Relaxed structures from a DFT study of HNMe2 adsorbed on hydroxylated monoclinic HfO2(001), with 7.6 bridging OH per nm²

They can include metastable forms and reference structures, such as a clean host or a free molecule. Learned potentials proposed many of the starting structures, and made any amorphous part.

A slab (C2H23Hf32NO72), relaxed in r2SCAN+rVV10 with the first 36 atoms held:
130
Lattice="10.179 0 0 0 10.3684 0 0 0 32" pbc="T T F"
H 3.292 1.962 5
H 8.381 1.962 5.001
H 3.289 7.146 5
H 8.379 7.145 5
O 3.831 1.323 5.473
O 8.92 1.323 5.473
O 3.829 6.508 5.472
O 8.919 6.507 5.472
H 0.565 0.193 5.641
H 5.654 0.192 5.641
H 0.564 5.377 5.64
H 5.653 5.374 5.643
O 4.339 3.885 5.775
O 9.429 3.885 5.775
O 4.34 9.069 5.774
O 9.429 9.069 5.774
O 1.188 0.791 6.1
O 6.277 0.791 6.099
O 1.187 5.975 6.099
O 6.276 5.973 6.1
Hf 2.993 4.966 6.691
Hf 8.083 4.966 6.691
Hf 2.994 10.15 6.691
Hf 8.083 10.15 6.691
Hf 5.069 2.405 6.925
Hf 10.159 2.406 6.925
Hf 5.069 7.59 6.924
Hf 10.158 7.59 6.924
O 1.733 3.438 7.218
O 6.823 3.437 7.218
O 1.733 8.621 7.218
O 6.823 8.621 7.218
O 3.591 1.225 8.029
O 8.681 1.225 8.029
O 3.591 6.409 8.028
O 8.681 6.409 8.028
O 4.031 3.888 8.316
O 9.13 3.888 8.309
O 4.033 9.072 8.31
O 9.125 9.071 8.307
O 0.813 1.646 8.835
O 5.9 1.651 8.843
O 0.816 6.827 8.839
O 5.896 6.839 8.842
Hf 2.458 2.777 9.207
Hf 7.555 2.773 9.199
Hf 2.465 7.954 9.203
Hf 7.554 7.953 9.198
Hf 9.788 0.216 9.65
Hf 4.695 0.217 9.655
Hf 4.699 5.402 9.657
Hf 9.8 5.396 9.661
O 6.403 4.284 9.917
O 1.298 9.442 9.942
O 6.389 9.449 9.933
O 1.307 4.263 9.962
O 3.125 1.333 10.598
O 8.219 1.324 10.592
O 3.125 6.51 10.611
O 8.224 6.508 10.598
O 3.626 3.848 10.889
O 8.722 3.832 10.865
O 3.619 9.015 10.874
O 8.708 9.019 10.865
O 0.365 0.9 11.525
O 5.427 0.876 11.543
O 5.441 6.065 11.547
O 0.361 6.078 11.554
Hf 7.145 4.94 11.804
Hf 2.057 10.129 11.812
Hf 7.136 10.129 11.804
Hf 2.076 4.96 11.856
Hf 4.283 2.413 12.27
Hf 9.393 2.398 12.259
Hf 4.276 7.57 12.283
Hf 9.361 7.579 12.264
O 6.007 3.426 12.532
O 0.888 3.491 12.621
O 0.845 8.696 12.62
O 5.95 8.672 12.608
O 2.704 1.282 13.169
O 7.822 1.27 13.152
O 2.703 6.484 13.209
O 7.777 6.459 13.169
O 8.282 3.946 13.418
O 3.173 9.128 13.43
O 8.249 9.13 13.422
O 3.198 3.977 13.49
O 5.003 1.762 14.249
O 10.097 1.75 14.271
O 4.971 6.977 14.293
O 10.03 6.971 14.271
Hf 6.792 2.72 14.48
Hf 1.684 2.78 14.538
Hf 1.647 7.931 14.522
Hf 6.751 7.95 14.521
Hf 3.753 0.219 14.749
Hf 8.839 0.199 14.776
Hf 8.815 5.391 14.779
Hf 3.744 5.454 14.952
O 5.622 4.363 15.108
O 0.458 4.41 15.3
O 5.593 9.618 15.297
O 0.463 9.596 15.367
H 6.237 4.998 15.528
H 1.109 10.285 15.64
O 2.406 1.277 15.72
O 7.48 1.26 15.705
H 1.082 5.097 15.658
O 2.188 6.424 15.721
O 7.425 6.444 15.718
H 6.22 10.259 15.701
O 2.932 9.001 15.905
O 2.89 3.815 16.035
O 7.993 3.823 15.979
O 8.013 8.999 15.979
H 8.559 3.175 16.405
H 8.581 8.348 16.397
H 3.391 3.115 16.462
H 2.619 9.108 16.805
H 5.762 6.13 16.896
N 4.788 5.938 17.147
H 4.504 8.009 17.242
H 5.266 3.931 17.575
C 4.314 7.134 17.859
H 3.24 7.045 18.023
C 4.808 4.788 18.068
H 3.786 4.543 18.353
H 4.825 7.243 18.821
H 5.385 5.022 18.969

A slab (C2H23Hf32NO72), relaxed in r2SCAN+rVV10 with the first 36 atoms held:
130
Lattice="10.179 0 0 0 10.3684 0 0 0 32" pbc="T T F"
H 3.292 1.962 5
H 8.381 1.962 5.001
H 3.289 7.146 5
H 8.379 7.145 5
O 3.831 1.323 5.473
O 8.92 1.323 5.473
O 3.829 6.508 5.472
O 8.919 6.507 5.472
H 0.565 0.193 5.641
H 5.654 0.192 5.641
H 0.564 5.377 5.64
H 5.653 5.374 5.643
O 4.339 3.885 5.775
O 9.429 3.885 5.775
O 4.34 9.069 5.774
O 9.429 9.069 5.774
O 1.188 0.791 6.1
O 6.277 0.791 6.099
O 1.187 5.975 6.099
O 6.276 5.973 6.1
Hf 2.993 4.966 6.691
Hf 8.083 4.966 6.691
Hf 2.994 10.15 6.691
Hf 8.083 10.15 6.691
Hf 5.069 2.405 6.925
Hf 10.159 2.406 6.925
Hf 5.069 7.59 6.924
Hf 10.158 7.59 6.924
O 1.733 3.438 7.218
O 6.823 3.437 7.218
O 1.733 8.621 7.218
O 6.823 8.621 7.218
O 3.591 1.225 8.029
O 8.681 1.225 8.029
O 3.591 6.409 8.028
O 8.681 6.409 8.028
O 4.035 3.887 8.309
O 9.123 3.888 8.312
O 4.039 9.072 8.308
O 9.121 9.072 8.316
O 5.906 1.644 8.838
O 0.809 1.652 8.841
O 0.811 6.834 8.842
O 5.902 6.83 8.835
Hf 2.464 2.77 9.199
Hf 7.555 2.771 9.203
Hf 2.465 7.957 9.199
Hf 7.547 7.96 9.206
Hf 4.71 0.212 9.659
Hf 9.788 0.218 9.656
Hf 4.698 5.4 9.651
Hf 9.786 5.402 9.655
O 1.299 4.264 9.936
O 6.389 4.26 9.941
O 1.309 9.461 9.923
O 6.396 9.447 9.959
O 3.135 1.325 10.595
O 8.215 1.326 10.609
O 3.129 6.509 10.594
O 8.216 6.516 10.596
O 3.618 3.838 10.868
O 8.709 3.832 10.876
O 3.631 9.017 10.865
O 8.714 9.032 10.889
O 0.354 0.884 11.543
O 5.451 0.894 11.549
O 0.341 6.065 11.545
O 5.454 6.083 11.526
Hf 2.046 4.942 11.81
Hf 7.147 4.945 11.812
Hf 2.055 10.125 11.805
Hf 7.163 10.143 11.852
Hf 4.274 2.395 12.262
Hf 9.37 2.386 12.281
Hf 4.297 7.581 12.26
Hf 9.373 7.597 12.272
O 0.864 3.484 12.609
O 5.941 3.511 12.615
O 0.902 8.633 12.557
O 5.974 8.675 12.62
O 2.691 1.274 13.162
O 7.797 1.297 13.204
O 2.725 6.455 13.157
O 7.796 6.465 13.168
O 3.163 3.941 13.428
O 8.266 3.941 13.437
O 3.187 9.124 13.416
O 8.286 9.156 13.489
O 4.954 1.784 14.256
O 10.065 1.784 14.295
O 5.003 6.934 14.272
O 10.085 6.959 14.259
Hf 6.739 2.748 14.519
Hf 1.667 2.757 14.532
Hf 1.695 7.922 14.496
Hf 6.766 7.961 14.536
Hf 8.845 5.403 14.75
Hf 3.736 0.207 14.769
Hf 3.741 5.387 14.779
Hf 8.843 0.255 14.932
O 0.533 9.562 15.17
O 0.509 4.444 15.276
O 5.556 9.594 15.297
O 5.553 4.412 15.358
H 6.195 5.109 15.625
H 6.181 10.286 15.644
O 7.279 1.234 15.71
O 2.389 1.276 15.712
H 1.13 5.082 15.692
O 2.386 6.455 15.708
O 7.49 6.456 15.717
H 1.114 10.184 15.651
O 8.026 3.817 15.927
O 2.919 3.828 15.992
O 2.917 9.012 15.981
O 7.975 8.991 16.039
H 3.492 3.169 16.391
H 8.501 8.27 16.396
H 3.484 8.361 16.401
H 7.666 3.981 16.802
H 9.589 2.772 16.987
N 9.496 0.688 17.265
H 0.945 1.995 17.424
H 8.511 0.689 17.522
C 10.05 2.011 17.609
H 1.057 9.99 17.772
H 9.742 9.048 17.877
C 0.005 10.024 18.057
H 9.886 2.244 18.668
H 10.12 10.248 19.128

A slab (C2H23Hf32NO72), relaxed in r2SCAN+rVV10 with the first 36 atoms held:
130
Lattice="10.179 0 0 0 10.3684 0 0 0 32" pbc="T T F"
H 3.292 1.962 5
H 8.381 1.962 5.001
H 3.289 7.146 5
H 8.379 7.145 5
O 3.831 1.323 5.473
O 8.92 1.323 5.473
O 3.829 6.508 5.472
O 8.919 6.507 5.472
H 0.565 0.193 5.641
H 5.654 0.192 5.641
H 0.564 5.377 5.64
H 5.653 5.374 5.643
O 4.339 3.885 5.775
O 9.429 3.885 5.775
O 4.34 9.069 5.774
O 9.429 9.069 5.774
O 1.188 0.791 6.1
O 6.277 0.791 6.099
O 1.187 5.975 6.099
O 6.276 5.973 6.1
Hf 2.993 4.966 6.691
Hf 8.083 4.966 6.691
Hf 2.994 10.15 6.691
Hf 8.083 10.15 6.691
Hf 5.069 2.405 6.925
Hf 10.159 2.406 6.925
Hf 5.069 7.59 6.924
Hf 10.158 7.59 6.924
O 1.733 3.438 7.218
O 6.823 3.437 7.218
O 1.733 8.621 7.218
O 6.823 8.621 7.218
O 3.591 1.225 8.029
O 8.681 1.225 8.029
O 3.591 6.409 8.028
O 8.681 6.409 8.028
O 4.032 3.889 8.316
O 9.129 3.888 8.308
O 4.033 9.071 8.309
O 9.125 9.071 8.307
O 0.813 1.646 8.835
O 5.9 1.65 8.84
O 0.815 6.828 8.838
O 5.897 6.837 8.842
Hf 2.459 2.776 9.206
Hf 7.554 2.773 9.198
Hf 2.465 7.955 9.203
Hf 7.555 7.951 9.197
Hf 9.788 0.216 9.649
Hf 4.696 0.216 9.653
Hf 4.698 5.403 9.657
Hf 9.801 5.396 9.66
O 6.401 4.284 9.918
O 1.298 9.443 9.94
O 6.388 9.445 9.933
O 1.308 4.264 9.957
O 3.126 1.331 10.597
O 8.218 1.323 10.59
O 3.125 6.511 10.611
O 8.223 6.507 10.598
O 3.626 3.845 10.887
O 8.72 3.833 10.862
O 3.62 9.014 10.871
O 8.708 9.017 10.865
O 0.364 0.9 11.524
O 5.43 0.875 11.535
O 0.363 6.078 11.55
O 5.44 6.069 11.55
Hf 7.142 4.938 11.804
Hf 2.056 10.13 11.812
Hf 7.137 10.128 11.801
Hf 2.079 4.959 11.852
Hf 4.282 2.403 12.268
Hf 9.394 2.401 12.255
Hf 4.274 7.574 12.284
Hf 9.364 7.576 12.263
O 6.007 3.419 12.528
O 0.886 3.496 12.615
O 0.841 8.695 12.616
O 5.946 8.681 12.618
O 7.825 1.267 13.148
O 2.701 1.283 13.169
O 2.707 6.478 13.209
O 7.777 6.46 13.17
O 8.281 3.946 13.415
O 3.16 9.136 13.421
O 8.251 9.128 13.422
O 3.202 3.971 13.485
O 5.013 1.734 14.244
O 10.09 1.763 14.266
O 4.972 6.983 14.3
O 10.039 6.96 14.271
Hf 6.793 2.708 14.474
Hf 1.684 2.779 14.532
Hf 1.648 7.941 14.526
Hf 6.757 7.95 14.522
Hf 3.739 0.214 14.77
Hf 8.848 0.201 14.77
Hf 8.816 5.388 14.777
Hf 3.756 5.444 14.938
O 5.628 4.36 15.091
O 0.462 4.416 15.306
O 0.469 9.588 15.343
O 5.566 9.587 15.343
H 6.246 4.999 15.499
O 2.412 1.303 15.715
O 7.485 1.253 15.7
H 1.081 5.078 15.696
O 7.426 6.44 15.716
O 2.255 6.469 15.738
H 6.198 10.224 15.742
H 1.101 10.195 15.78
O 2.886 3.831 16.031
O 7.992 3.817 15.975
O 2.885 9.039 15.959
O 8.015 9.001 15.977
H 8.554 3.169 16.406
H 8.594 8.357 16.391
H 3.35 3.119 16.478
H 3.396 8.399 16.454
H 5.836 6.041 16.91
N 4.854 5.905 17.167
H 4.841 7.995 17.367
H 5.214 3.871 17.565
C 4.467 7.117 17.901
H 3.381 7.16 17.998
C 4.806 4.744 18.073
H 3.772 4.551 18.356
H 4.912 7.138 18.902
H 5.397 4.929 18.976

A slab (C2H23Hf32NO72), relaxed in r2SCAN+rVV10 with the first 36 atoms held:
130
Lattice="10.179 0 0 0 10.3684 0 0 0 32" pbc="T T F"
H 3.292 1.962 5
H 8.381 1.962 5.001
H 3.289 7.146 5
H 8.379 7.145 5
O 3.831 1.323 5.473
O 8.92 1.323 5.473
O 3.829 6.508 5.472
O 8.919 6.507 5.472
H 0.565 0.193 5.641
H 5.654 0.192 5.641
H 0.564 5.377 5.64
H 5.653 5.374 5.643
O 4.339 3.885 5.775
O 9.429 3.885 5.775
O 4.34 9.069 5.774
O 9.429 9.069 5.774
O 1.188 0.791 6.1
O 6.277 0.791 6.099
O 1.187 5.975 6.099
O 6.276 5.973 6.1
Hf 2.993 4.966 6.691
Hf 8.083 4.966 6.691
Hf 2.994 10.15 6.691
Hf 8.083 10.15 6.691
Hf 5.069 2.405 6.925
Hf 10.159 2.406 6.925
Hf 5.069 7.59 6.924
Hf 10.158 7.59 6.924
O 1.733 3.438 7.218
O 6.823 3.437 7.218
O 1.733 8.621 7.218
O 6.823 8.621 7.218
O 3.591 1.225 8.029
O 8.681 1.225 8.029
O 3.591 6.409 8.028
O 8.681 6.409 8.028
O 4.034 3.887 8.313
O 9.122 3.887 8.315
O 4.034 9.07 8.312
O 9.122 9.072 8.314
O 0.815 1.644 8.835
O 5.908 1.638 8.827
O 0.815 6.827 8.833
O 5.907 6.822 8.831
Hf 2.463 2.772 9.204
Hf 7.55 2.772 9.203
Hf 2.462 7.955 9.203
Hf 7.551 7.955 9.203
Hf 4.702 0.218 9.653
Hf 9.788 0.22 9.656
Hf 4.699 5.403 9.655
Hf 9.789 5.403 9.656
O 1.295 4.256 9.949
O 1.298 9.445 9.945
O 6.382 4.253 9.955
O 6.384 9.435 9.951
O 3.131 1.326 10.598
O 8.22 1.331 10.594
O 3.131 6.512 10.595
O 8.219 6.513 10.602
O 3.62 3.84 10.88
O 8.71 3.843 10.884
O 3.625 9.025 10.879
O 8.711 9.026 10.883
O 0.361 0.908 11.536
O 5.464 0.917 11.514
O 0.365 6.091 11.528
O 5.459 6.102 11.527
Hf 2.056 4.948 11.82
Hf 7.142 4.949 11.825
Hf 2.052 10.132 11.819
Hf 7.148 10.135 11.823
Hf 4.284 2.387 12.272
Hf 9.374 2.404 12.276
Hf 4.296 7.589 12.274
Hf 9.376 7.581 12.276
O 0.855 3.516 12.633
O 5.927 3.531 12.639
O 0.861 8.688 12.618
O 5.944 8.715 12.645
O 2.7 1.279 13.171
O 7.809 1.274 13.165
O 2.73 6.462 13.165
O 7.791 6.465 13.184
O 3.168 3.936 13.448
O 8.25 3.942 13.449
O 3.172 9.126 13.441
O 8.267 9.124 13.457
O 5.018 1.705 14.227
O 10.109 6.925 14.246
O 10.089 1.774 14.286
O 5.022 6.937 14.278
Hf 1.681 7.937 14.533
Hf 1.674 2.774 14.55
Hf 6.737 2.801 14.55
Hf 6.776 7.963 14.56
Hf 3.742 0.213 14.788
Hf 8.821 0.243 14.792
Hf 3.766 5.388 14.783
Hf 8.83 5.412 14.795
O 5.513 4.306 15.334
O 0.472 4.408 15.342
O 0.471 9.575 15.318
O 5.553 9.568 15.378
O 2.423 1.316 15.724
O 7.482 1.337 15.719
O 2.407 6.471 15.708
H 1.099 5.024 15.775
O 7.601 6.578 15.759
H 1.083 10.159 15.806
H 6.173 10.18 15.824
O 2.894 3.873 16.034
O 8.012 3.885 16.038
O 2.9 9.034 16.004
O 7.996 9.103 16.035
H 5.769 4.648 16.308
H 3.458 3.182 16.392
H 8.606 3.207 16.373
H 3.445 8.375 16.442
H 8.561 8.423 16.412
H 5.343 7.138 17.353
H 6.95 5.501 17.546
N 5.997 5.188 17.708
H 4.097 6.035 17.987
C 5.15 6.323 18.055
H 6.596 3.296 18.344
H 4.916 3.718 18.722
C 5.939 4.1 18.674
H 5.338 6.699 19.069
H 6.231 4.413 19.684
